Relaxed structures: SrHfO3/Ba0.5Ca0.5SnO3 on SrZrO3(001)

Each layer is strained to the substrate's lattice, and an alloy is one ordered cell. In a superlattice, the layers' middles were held while the interfaces relaxed.

Bulk SrHfO3, strained in its (001) plane, started from a⁻a⁻c⁻ tilts (SrHfO3), relaxed in r2SCAN:
{"group": "C2/c", "cell": {"a": 9.991, "b": 5.812, "c": 5.812, "beta": 125.56}, "sites": [["Hf", "4d", 0.25, 0.25, 0.5], ["O", "4e", 0, 0.1736, 0.25], ["O", "8f", 0.2087, 0.4994, 0.2081], ["Sr", "4e", 0, 0.2588, 0.75]]}

Bulk Ba0.5Ca0.5SnO3, strained in its (001) plane, started from a⁻a⁻c⁺ tilts (Ba0.5Ca0.5SnO3), relaxed in r2SCAN:
{"group": "P2_1/m", "cell": {"a": 5.812, "b": 8.035, "c": 5.812, "beta": 90.0}, "sites": [["Ba", "2e", 0.4962, 0.25, 0.0132], ["Ca", "2e", 0.0001, 0.25, 0.5282], ["O", "2e", 0.0465, 0.75, 0.0536], ["O", "2e", 0.4203, 0.75, 0.482], ["O", "4f", 0.2151, 0.0456, 0.2846], ["O", "4f", 0.2708, 0.0183, 0.7703], ["Sn", "2a", 0, 0, 0], ["Sn", "2d", 0.5, 0, 0.5]]}

Bulk Ba0.5Ca0.5SnO3, strained in its (001) plane, started from a⁻a⁻c⁻ tilts (Ba0.5Ca0.5SnO3), relaxed in r2SCAN:
{"group": "P2/c", "cell": {"a": 5.812, "b": 5.812, "c": 8.019, "beta": 90.01}, "sites": [["Ba", "2e", 0, 0.4971, 0.75], ["Ca", "2f", 0.5, 0.0113, 0.75], ["O", "2e", 0, 0.057, 0.25], ["O", "2f", 0.5, 0.4106, 0.25], ["O", "4g", 0.2587, 0.2421, 0.5396], ["O", "4g", 0.2589, 0.2419, 0.9604], ["Sn", "2a", 0, 0, 0], ["Sn", "2b", 0.5, 0.5, 0]]}

A superlattice of the two layers (5 Ba, 6 Ca, 13 Hf, 72 O, 11 Sn and 13 Sr atoms), relaxed in r2SCAN:
120
Lattice="5.812 0 0 0 5.812 0 0 0 48.5498" pbc="T T T"
O 4.274 1.313 0.117
O 4.613 4.128 0.356
O 0.287 0.288 2.012
O 2.464 2.829 2.021
Ba 2.942 5.738 1.977
Ca 0.006 2.721 2.115
O 4.559 4.159 3.668
O 4.24 1.342 3.848
Sn 2.898 2.91 4.021
Sn 0 5.808 4.017
O 1.57 4.48 4.176
O 1.231 1.667 4.381
Ba 2.883 0.081 6.021
O 3.369 3.002 6.028
Ca 5.81 3.075 6.041
O 5.536 5.506 6.029
O 1.25 1.654 7.669
O 1.574 4.477 7.888
Sn 0 0 8.035
Sn 2.906 2.906 8.035
O 4.238 1.335 8.183
O 4.562 4.158 8.402
O 0.27 0.312 10.044
Ca 5.811 2.742 10.044
O 2.443 2.801 10.044
Ba 2.928 5.735 10.044
O 4.562 4.158 11.686
O 4.238 1.335 11.905
Sn 0 0 12.053
Sn 2.906 2.906 12.053
O 1.574 4.477 12.2
O 1.25 1.654 12.419
Ba 2.884 0.077 14.062
O 3.369 3.011 14.062
Ca 0.001 3.07 14.062
O 5.542 5.5 14.062
O 1.246 1.651 15.721
O 1.569 4.465 15.908
Sn 2.903 2.902 16.08
Sn 0.002 5.799 16.079
O 4.243 1.335 16.25
O 4.558 4.152 16.428
Ca 5.805 2.706 18.028
O 0.292 0.281 18.093
O 2.428 2.835 18.101
Ba 2.936 5.711 18.113
O 4.653 4.076 19.701
O 4.204 1.262 19.949
Sn 2.942 2.897 20.112
Sn 0.012 5.797 20.114
O 1.66 4.521 20.397
O 1.281 1.631 20.492
Ca 0.035 3.1 22.003
Sr 2.887 0.165 22.126
O 3.42 2.917 22.093
O 5.415 5.542 22.086
O 1.206 1.71 23.72
O 1.652 4.585 23.875
Hf 5.809 0.012 24.109
Hf 2.897 2.928 24.106
O 4.139 1.26 24.365
O 4.523 4.205 24.46
O 0.405 0.142 26.139
Sr 5.778 2.773 26.133
O 2.498 2.951 26.143
Sr 2.941 5.668 26.151
O 4.19 1.287 27.9
O 4.527 4.197 27.877
Hf 0.001 0.009 28.186
Hf 2.907 2.905 28.186
O 1.287 1.625 28.505
O 1.623 4.534 28.465
Sr 2.873 0.142 30.224
O 3.313 2.833 30.228
Sr 0.032 3.052 30.227
O 5.408 5.724 30.227
O 1.28 1.627 31.97
O 1.626 4.533 31.97
Hf 0 0 32.271
Hf 2.906 2.906 32.271
O 4.186 1.279 32.572
O 4.532 4.185 32.572
O 0.411 0.086 34.306
Sr 5.78 2.761 34.306
O 2.495 2.992 34.306
Sr 2.938 5.667 34.306
O 4.186 1.279 36.04
O 4.532 4.185 36.04
Hf 0 0 36.341
Hf 2.906 2.906 36.341
O 1.28 1.627 36.642
O 1.626 4.533 36.642
Sr 2.874 0.145 38.376
O 3.317 2.82 38.376
Sr 0.032 3.051 38.376
O 5.401 5.726 38.376
O 1.283 1.623 40.102
O 1.625 4.53 40.12
Hf 0 0 40.41
Hf 2.908 2.902 40.409
O 4.189 1.278 40.707
O 4.532 4.185 40.714
O 0.405 0.103 42.449
Sr 5.785 2.757 42.447
O 2.498 2.962 42.441
Sr 2.939 5.667 42.45
O 4.186 1.268 44.226
O 4.529 4.184 44.154
Hf 2.905 2.903 44.473
Hf 0.007 5.795 44.48
O 1.635 4.531 44.73
O 1.286 1.615 44.798
Sr 2.884 0.116 46.485
O 3.296 2.914 46.507
O 5.43 5.641 46.52
Sr 0.031 3.009 46.565
O 1.375 1.536 48.209
O 1.632 4.494 48.282
Hf 2.941 2.888 48.529
Sn 0.022 5.788 48.526
